Relaxed structures from a DFT study of SiCl adsorbed on Ni(111)

They can include metastable forms and reference structures, such as a clean host or a free molecule. Learned potentials proposed many of the starting structures, and made any amorphous part.

A slab (ClNi64Si, net moment 38.2 μB), relaxed in rev-vdW-DF2 with the first 32 atoms held:
66
Lattice="9.8909 0 0 -4.9455 8.5658 0 0 0 22.5" pbc="T T F"
Ni 0 0 6
Ni 2.473 0 6
Ni 4.946 0 6
Ni 7.418 0 6
Ni -1.236 2.141 6
Ni 1.236 2.141 6
Ni 3.709 2.141 6
Ni 6.182 2.141 6
Ni -2.473 4.283 6
Ni 0 4.283 6
Ni 2.473 4.283 6
Ni 4.946 4.283 6
Ni -3.709 6.424 6
Ni -1.236 6.424 6
Ni 1.236 6.424 6
Ni 3.709 6.424 6
Ni 0 1.428 8.019
Ni 2.473 1.428 8.019
Ni 4.946 1.428 8.019
Ni 7.418 1.428 8.019
Ni -1.236 3.569 8.019
Ni 1.236 3.569 8.019
Ni 3.709 3.569 8.019
Ni 6.182 3.569 8.019
Ni -2.473 5.71 8.019
Ni 0 5.71 8.019
Ni 2.473 5.71 8.019
Ni 4.946 5.71 8.019
Ni -3.709 7.852 8.019
Ni -1.236 7.852 8.019
Ni 1.236 7.852 8.019
Ni 3.709 7.852 8.019
Ni 1.238 0.712 10.032
Ni 3.712 0.712 10.033
Ni 6.191 0.713 10.034
Ni 8.665 0.712 10.033
Ni 0.005 2.853 10.02
Ni 2.476 2.855 10.032
Ni 4.951 2.852 10.033
Ni 7.426 2.857 10.032
Ni -1.234 4.989 10.032
Ni 1.243 4.989 10.033
Ni 3.71 4.992 10.04
Ni 6.19 4.992 10.039
Ni -2.467 7.135 10.033
Ni 0.005 7.131 10.034
Ni 2.478 7.135 10.034
Ni 4.95 7.14 10.04
Ni 3.728 2.136 12.033
Ni 6.176 2.137 12.033
Ni -2.474 4.283 12.046
Ni 2.485 4.283 12.047
Ni 4.951 4.281 12.034
Ni -3.704 6.421 12.034
Ni -1.236 6.431 12.033
Ni 1.248 6.431 12.034
Ni 3.716 6.421 12.035
Ni -4.939 8.555 12.047
Ni -2.459 8.553 12.033
Ni 0.006 8.562 12.031
Ni 2.473 8.552 12.034
Ni 1.296 2.107 12.054
Ni 8.607 2.107 12.053
Ni 0.007 4.341 12.054
Si 0.005 2.852 13.648
Cl 0.004 2.853 15.698

A slab (ClNi64Si, net moment 38.4 μB), relaxed in rev-vdW-DF2 with the first 32 atoms held:
66
Lattice="9.8909 0 0 -4.9455 8.5658 0 0 0 22.5" pbc="T T F"
Ni 0 0 6
Ni 2.473 0 6
Ni 4.946 0 6
Ni 7.418 0 6
Ni -1.236 2.141 6
Ni 1.236 2.141 6
Ni 3.709 2.141 6
Ni 6.182 2.141 6
Ni -2.473 4.283 6
Ni 0 4.283 6
Ni 2.473 4.283 6
Ni 4.946 4.283 6
Ni -3.709 6.424 6
Ni -1.236 6.424 6
Ni 1.236 6.424 6
Ni 3.709 6.424 6
Ni 0 1.428 8.019
Ni 2.473 1.428 8.019
Ni 4.946 1.428 8.019
Ni 7.418 1.428 8.019
Ni -1.236 3.569 8.019
Ni 1.236 3.569 8.019
Ni 3.709 3.569 8.019
Ni 6.182 3.569 8.019
Ni -2.473 5.71 8.019
Ni 0 5.71 8.019
Ni 2.473 5.71 8.019
Ni 4.946 5.71 8.019
Ni -3.709 7.852 8.019
Ni -1.236 7.852 8.019
Ni 1.236 7.852 8.019
Ni 3.709 7.852 8.019
Ni 1.238 0.71 10.037
Ni 3.72 0.711 10.038
Ni 6.189 0.712 10.029
Ni 8.659 0.711 10.03
Ni 7.423 2.85 10.03
Ni 0.006 2.852 10.026
Ni 2.478 2.851 10.032
Ni 4.95 2.853 10.027
Ni -1.233 4.989 10.038
Ni 1.24 4.995 10.033
Ni 3.715 4.994 10.032
Ni 6.19 4.989 10.038
Ni -2.467 7.135 10.033
Ni 0.008 7.139 10.038
Ni 2.479 7.134 10.026
Ni 4.949 7.139 10.037
Ni 1.25 2.141 12.03
Ni 3.707 2.142 12.03
Ni -2.466 4.287 12.049
Ni 0.013 4.283 12.031
Ni 2.478 4.28 12.031
Ni 4.944 4.284 12.03
Ni -3.701 6.421 12.031
Ni -1.23 6.421 12.032
Ni 1.242 6.413 12.031
Ni 3.716 6.412 12.03
Ni -4.932 8.557 12.05
Ni -2.466 8.56 12.031
Ni -0.001 8.558 12.049
Ni -1.188 2.162 12.063
Ni 6.148 2.161 12.065
Ni 2.479 8.513 12.062
Si 7.429 1.42 13.672
Cl 7.436 1.411 15.721

A slab (ClNi64Si, net moment 38.4 μB), relaxed in rev-vdW-DF2 with the first 32 atoms held:
66
Lattice="9.8909 0 0 -4.9455 8.5658 0 0 0 22.5" pbc="T T F"
Ni 0 0 6
Ni 2.473 0 6
Ni 4.946 0 6
Ni 7.418 0 6
Ni -1.236 2.141 6
Ni 1.236 2.141 6
Ni 3.709 2.141 6
Ni 6.182 2.141 6
Ni -2.473 4.283 6
Ni 0 4.283 6
Ni 2.473 4.283 6
Ni 4.946 4.283 6
Ni -3.709 6.424 6
Ni -1.236 6.424 6
Ni 1.236 6.424 6
Ni 3.709 6.424 6
Ni 0 1.428 8.019
Ni 2.473 1.428 8.019
Ni 4.946 1.428 8.019
Ni 7.418 1.428 8.019
Ni -1.236 3.569 8.019
Ni 1.236 3.569 8.019
Ni 3.709 3.569 8.019
Ni 6.182 3.569 8.019
Ni -2.473 5.71 8.019
Ni 0 5.71 8.019
Ni 2.473 5.71 8.019
Ni 4.946 5.71 8.019
Ni -3.709 7.852 8.019
Ni -1.236 7.852 8.019
Ni 1.236 7.852 8.019
Ni 3.709 7.852 8.019
Ni 1.245 0.715 10.038
Ni 3.715 0.71 10.026
Ni 6.186 0.715 10.037
Ni 8.661 0.71 10.033
Ni 0.01 2.852 10.038
Ni 2.48 2.854 10.029
Ni 4.95 2.853 10.03
Ni 7.419 2.852 10.037
Ni -1.231 4.993 10.032
Ni 1.241 4.994 10.027
Ni 3.714 4.992 10.029
Ni 6.189 4.994 10.026
Ni -2.469 7.136 10.033
Ni 0.006 7.135 10.032
Ni 2.481 7.131 10.038
Ni 4.949 7.13 10.038
Ni -1.23 2.136 12.031
Ni 1.236 2.134 12.049
Ni 6.196 2.134 12.05
Ni -2.459 4.282 12.03
Ni -0.001 4.284 12.03
Ni -3.696 6.425 12.031
Ni -1.231 6.421 12.031
Ni 1.235 6.425 12.03
Ni 3.715 6.429 12.049
Ni -4.939 8.562 12.032
Ni -2.467 8.554 12.031
Ni 0.008 8.554 12.03
Ni 2.481 8.563 12.031
Ni 3.716 2.089 12.062
Ni 2.439 4.302 12.064
Ni 4.994 4.303 12.062
Si 3.72 3.563 13.672
Cl 3.727 3.559 15.72
